Relaxed structures: Fm-3m K2PdCl6(111) on P63mc BeO(10-10)

2 cells of K2PdCl6(111) on 7 of BeO(10-10), with [10-1] along [2-423]; the film is strained by +4.6% and −1.9% in the plane and −0.7% along its normal. The learned potential PET-MAD placed the film on the substrate, for up to three pairs of terminations. DFT then relaxed up to 6 Å on each side of the interface, with the rest of the substrate held and the rest of the film rigid, and the same atoms of each slab alone.

The interface (98 Be, 48 Cl, 16 K, 98 O and 8 Pd atoms), relaxed in r2SCAN+rVV10:
268
Lattice="-5.3774 4.3662 0 -8.0661 -8.7324 0 0 0 50.4" pbc="T T F"
O -10.756 -5.989 6.922
O -8.067 -5.989 6.922
O -10.756 -1.623 6.922
O -8.067 -1.623 6.922
O -5.379 -1.623 6.922
O -2.69 -1.623 6.922
O -5.379 2.743 6.922
Be -10.756 -4.506 7.145
Be -8.068 -4.506 7.145
Be -5.379 -4.506 7.145
Be -8.068 -0.14 7.145
Be -5.379 -0.14 7.145
Be -2.69 -0.14 7.145
Be -5.379 4.226 7.145
Be -9.411 -6.535 7.556
Be -6.723 -6.535 7.556
O -12.101 -3.828 7.622
O -9.412 -3.828 7.622
O -6.724 -3.828 7.622
O -4.035 -3.828 7.622
Be -9.411 -2.169 7.556
Be -6.723 -2.169 7.556
Be -4.034 -2.169 7.556
O -6.724 0.538 7.622
O -4.035 0.538 7.622
O -1.346 0.538 7.622
Be -6.723 2.197 7.556
Be -4.034 2.197 7.556
O -9.412 -6.01 9.214
O -6.723 -6.01 9.214
Be -12.099 -4.381 9.245
Be -9.41 -4.381 9.245
Be -6.722 -4.381 9.245
O -9.412 -1.644 9.214
O -6.723 -1.644 9.214
O -4.034 -1.644 9.214
Be -9.41 -0.015 9.245
Be -6.722 -0.015 9.245
Be -4.033 -0.015 9.245
Be -1.344 -0.015 9.245
O -6.723 2.722 9.214
O -4.034 2.722 9.214
O -8.066 -8.195 9.973
Be -10.755 -6.539 9.966
Be -8.066 -6.539 9.966
O -10.755 -3.829 9.973
O -8.066 -3.829 9.973
O -5.377 -3.829 9.973
Be -10.755 -2.173 9.966
Be -8.066 -2.173 9.966
Be -5.378 -2.173 9.966
Be -2.689 -2.173 9.966
O -8.066 0.537 9.973
O -5.377 0.537 9.973
O -2.689 0.537 9.973
Be -5.378 2.193 9.966
O -10.755 -6.016 11.528
O -8.066 -6.016 11.528
Be -10.755 -4.366 11.528
Be -8.066 -4.366 11.528
Be -5.377 -4.366 11.528
O -10.755 -1.65 11.528
O -8.066 -1.65 11.528
O -5.377 -1.65 11.528
O -2.689 -1.65 11.528
Be -8.066 0 11.528
Be -5.377 0 11.528
Be -2.689 0 11.528
Be 0 0 11.528
O -5.377 2.716 11.528
Be -9.41 -6.55 12.304
Be -6.722 -6.549 12.304
O -12.099 -3.833 12.304
O -9.41 -3.833 12.304
O -6.722 -3.833 12.304
O -4.033 -3.833 12.304
Be -9.41 -2.183 12.304
Be -6.722 -2.183 12.304
Be -4.033 -2.183 12.304
O -6.722 0.533 12.304
O -4.033 0.533 12.304
O -1.344 0.533 12.304
Be -6.722 2.183 12.304
Be -4.033 2.183 12.304
O -9.41 -6.016 13.856
O -6.722 -6.016 13.856
Be -12.099 -4.366 13.856
Be -9.41 -4.366 13.856
Be -6.722 -4.366 13.856
Be -4.033 -4.366 13.856
O -9.41 -1.65 13.856
O -6.722 -1.65 13.856
O -4.033 -1.65 13.856
Be -6.722 0 13.856
Be -4.033 0 13.856
Be -1.344 0 13.856
O -6.722 2.716 13.856
O -4.033 2.716 13.856
O -8.066 -8.2 14.632
Be -8.066 -6.549 14.632
O -10.755 -3.833 14.632
O -8.066 -3.833 14.632
O -5.377 -3.833 14.632
Be -10.755 -2.183 14.632
Be -8.066 -2.183 14.632
Be -5.377 -2.183 14.632
Be -2.689 -2.183 14.632
O -8.066 0.533 14.632
O -5.377 0.533 14.632
O -2.689 0.533 14.632
Be -5.377 2.183 14.632
Be -2.689 2.183 14.632
O -10.755 -6.016 16.184
O -8.066 -6.016 16.184
Be -10.755 -4.366 16.184
Be -8.066 -4.366 16.184
Be -5.377 -4.366 16.184
O -10.755 -1.65 16.184
O -8.066 -1.65 16.184
O -5.377 -1.65 16.184
O -2.689 -1.65 16.184
Be -8.066 0 16.184
Be -5.377 0 16.184
Be -2.689 0 16.184
Be 0 0 16.184
O -5.377 2.716 16.184
Be -9.41 -6.55 16.961
Be -6.722 -6.549 16.961
O -12.099 -3.833 16.961
O -9.41 -3.833 16.961
O -6.722 -3.833 16.961
O -4.033 -3.833 16.961
Be -9.41 -2.183 16.961
Be -6.722 -2.183 16.961
Be -4.033 -2.183 16.961
O -6.722 0.533 16.961
O -4.033 0.533 16.961
O -1.344 0.533 16.961
Be -6.722 2.183 16.961
Be -4.033 2.183 16.961
O -9.403 -6.013 18.528
O -6.727 -6.013 18.525
Be -12.099 -4.359 18.526
Be -9.408 -4.355 18.533
Be -6.726 -4.357 18.529
Be -4.036 -4.356 18.526
O -9.421 -1.65 18.519
O -6.727 -1.649 18.516
O -4.03 -1.65 18.517
Be -6.727 0.013 18.525
Be -4.032 0.01 18.519
Be -1.337 0.01 18.523
O -6.716 2.72 18.514
O -4.03 2.716 18.527
Be -8.076 -2.196 19.245
Be -5.378 -2.196 19.238
O -8.057 -8.196 19.285
Be -8.062 -6.561 19.284
O -10.761 -3.829 19.283
O -8.064 -3.828 19.285
O -5.381 -3.827 19.283
Be -10.769 -2.194 19.264
Be -2.672 -2.2 19.258
O -8.076 0.537 19.273
O -5.378 0.536 19.259
O -2.682 0.537 19.26
Be -5.388 2.166 19.264
Be -2.676 2.166 19.255
O -10.744 -6.017 20.896
O -8.059 -6.015 20.92
Be -13.436 -4.367 20.925
Be -10.758 -4.353 20.923
Be -5.387 -4.339 20.942
O -2.676 -1.657 20.857
O -10.768 -1.637 20.89
O -8.086 -1.634 20.859
O -5.38 -1.643 20.861
Be -8.067 0.028 20.941
Be -5.385 0.018 20.908
Be -2.678 -0.007 20.899
O -5.373 2.709 20.891
Be -8.066 -4.352 20.968
Be -6.74 -2.287 21.331
Be -4.021 -2.302 21.314
Be -4.028 2.021 21.312
Be -9.42 -2.308 21.354
Be -9.402 -6.687 21.454
Be -6.719 -6.67 21.483
O -9.424 -3.792 21.549
O -6.717 0.545 21.53
O -4.019 0.545 21.511
O -1.344 0.535 21.532
Be -6.723 2.056 21.516
O -12.098 -3.824 21.612
O -6.72 -3.764 21.596
O -4.048 -3.778 21.594
Cl -6.97 2.608 23.895
Cl -9.374 -6.893 24.096
Cl -6.219 -6.012 24.057
K -11.94 -4.795 24.243
Cl -7.898 -0.657 24.24
K -5.352 -3.022 24.304
Cl -4.681 0.231 24.334
Cl -8.66 -3.73 24.45
Pd -8.03 -5.647 25.536
Pd -6.602 0.839 25.451
Cl -3.161 -2.93 26.653
Cl -7.419 -7.544 26.758
Cl -5.341 2.29 26.765
Cl -6.646 -4.387 26.933
K -2.623 0.213 26.885
Cl -9.827 -5.332 26.956
K -9.334 -1.94 26.978
Cl -6.185 -0.848 26.976
K -8.03 -5.606 29.667
Cl -4.646 -4.547 29.695
Cl -10.642 -3.381 29.705
Cl -7.497 -2.304 29.718
Cl -3.921 -1.198 29.705
Cl -0.776 -0.121 29.718
K -6.686 0.944 29.667
Cl -3.302 2.003 29.695
Pd -9.382 -1.959 31.041
Pd -2.66 0.224 31.041
Cl -9.468 -7.083 32.375
Cl -5.894 -5.976 32.359
K -12.079 -4.861 32.413
Cl -8.733 -3.736 32.385
K -5.357 -2.678 32.413
Cl -2.011 -1.553 32.385
Cl -8.124 -0.534 32.375
Cl -4.549 0.573 32.359
Cl -7.335 -7.457 35.209
Cl -10.186 -5.215 35.231
Cl -6.609 -4.108 35.218
Cl -3.464 -3.032 35.231
K -9.374 -1.967 35.18
Cl -5.991 -0.908 35.209
K -2.653 0.216 35.18
Cl -5.265 2.441 35.218
Pd -12.071 -4.87 36.554
Pd -5.349 -2.687 36.554
K -8.046 -5.589 37.926
Cl -4.7 -4.463 37.898
Cl -10.813 -3.445 37.888
Cl -7.238 -2.337 37.873
Cl -4.091 -1.261 37.888
Cl -0.516 -0.154 37.873
K -6.701 0.96 37.926
Cl -3.356 2.086 37.898
K -12.093 -4.858 40.692
Cl -8.704 -3.815 40.731
K -5.372 -2.675 40.692
Cl -1.982 -1.632 40.731
Cl -9.3 -7.004 40.762
Cl -6.199 -5.92 40.786
Cl -7.956 -0.454 40.762
Cl -4.855 0.629 40.786
Pd -8.074 -5.569 42.125
Pd -6.73 0.98 42.125
K -9.435 -1.918 43.214
K -2.714 0.265 43.214
Cl -9.976 -5.205 43.415
Cl -6.826 -4.12 43.44
Cl -3.254 -3.022 43.415
Cl -5.482 2.43 43.44
Cl -7.433 -7.342 43.477
Cl -6.089 -0.793 43.477

The strained slab of Fm-3m K2PdCl6(111) alone (48 Cl, 16 K and 8 Pd atoms), relaxed in r2SCAN+rVV10:
72
Lattice="-5.3774 4.3662 0 -8.0661 -8.7324 0 0 0 33.6" pbc="T T F"
Cl -8.729 -3.905 7.125
Cl -1.95 -1.733 7.099
Cl -9.19 -7.152 7.228
Cl -6.096 -5.933 7.176
Cl -7.833 -0.609 7.228
Cl -4.723 0.574 7.202
K -11.964 -4.891 7.404
K -5.242 -2.702 7.407
Pd -7.988 -5.625 8.495
Pd -6.628 0.915 8.494
Cl -6.799 -4.12 9.815
Cl -3.127 -3.118 9.836
Cl -5.439 2.42 9.815
Cl -7.261 -7.329 9.903
Cl -9.853 -5.324 9.858
K -9.347 -1.974 9.931
Cl -5.937 -0.786 9.925
K -2.613 0.204 9.942
K -8.017 -5.598 12.691
Cl -4.634 -4.539 12.719
Cl -10.63 -3.373 12.729
Cl -7.485 -2.297 12.742
Cl -3.908 -1.19 12.729
Cl -0.763 -0.114 12.742
K -6.673 0.951 12.691
Cl -3.289 2.01 12.719
Pd -9.369 -1.951 14.065
Pd -2.647 0.232 14.065
Cl -9.456 -7.075 15.399
Cl -5.881 -5.968 15.383
K -12.066 -4.854 15.437
Cl -8.72 -3.728 15.409
K -5.344 -2.671 15.437
Cl -1.998 -1.545 15.409
Cl -8.111 -0.526 15.399
Cl -4.537 0.581 15.383
Cl -7.322 -7.45 18.233
Cl -6.597 -4.101 18.242
K -9.362 -1.96 18.204
Cl -5.978 -0.9 18.233
K -2.64 0.224 18.204
Cl -5.252 2.449 18.242
Cl -10.173 -5.208 18.255
Cl -3.452 -3.025 18.255
Pd -12.058 -4.862 19.578
Pd -5.336 -2.679 19.578
Cl -4.687 -4.456 20.922
Cl -10.8 -3.437 20.912
Cl -7.225 -2.33 20.897
Cl -4.078 -1.254 20.912
Cl -0.503 -0.147 20.897
Cl -3.343 2.094 20.922
K -8.033 -5.581 20.95
K -6.688 0.968 20.95
K -12.08 -4.85 23.716
K -5.359 -2.667 23.716
Cl -9.287 -6.996 23.786
Cl -6.186 -5.913 23.81
Cl -8.691 -3.808 23.755
Cl -1.969 -1.624 23.755
Cl -7.943 -0.447 23.786
Cl -4.842 0.636 23.81
Pd -8.061 -5.562 25.149
Pd -6.717 0.988 25.149
K -9.423 -1.91 26.238
K -2.701 0.273 26.238
Cl -9.963 -5.197 26.439
Cl -3.241 -3.014 26.439
Cl -7.42 -7.334 26.501
Cl -6.813 -4.112 26.464
Cl -6.076 -0.785 26.501
Cl -5.469 2.437 26.464
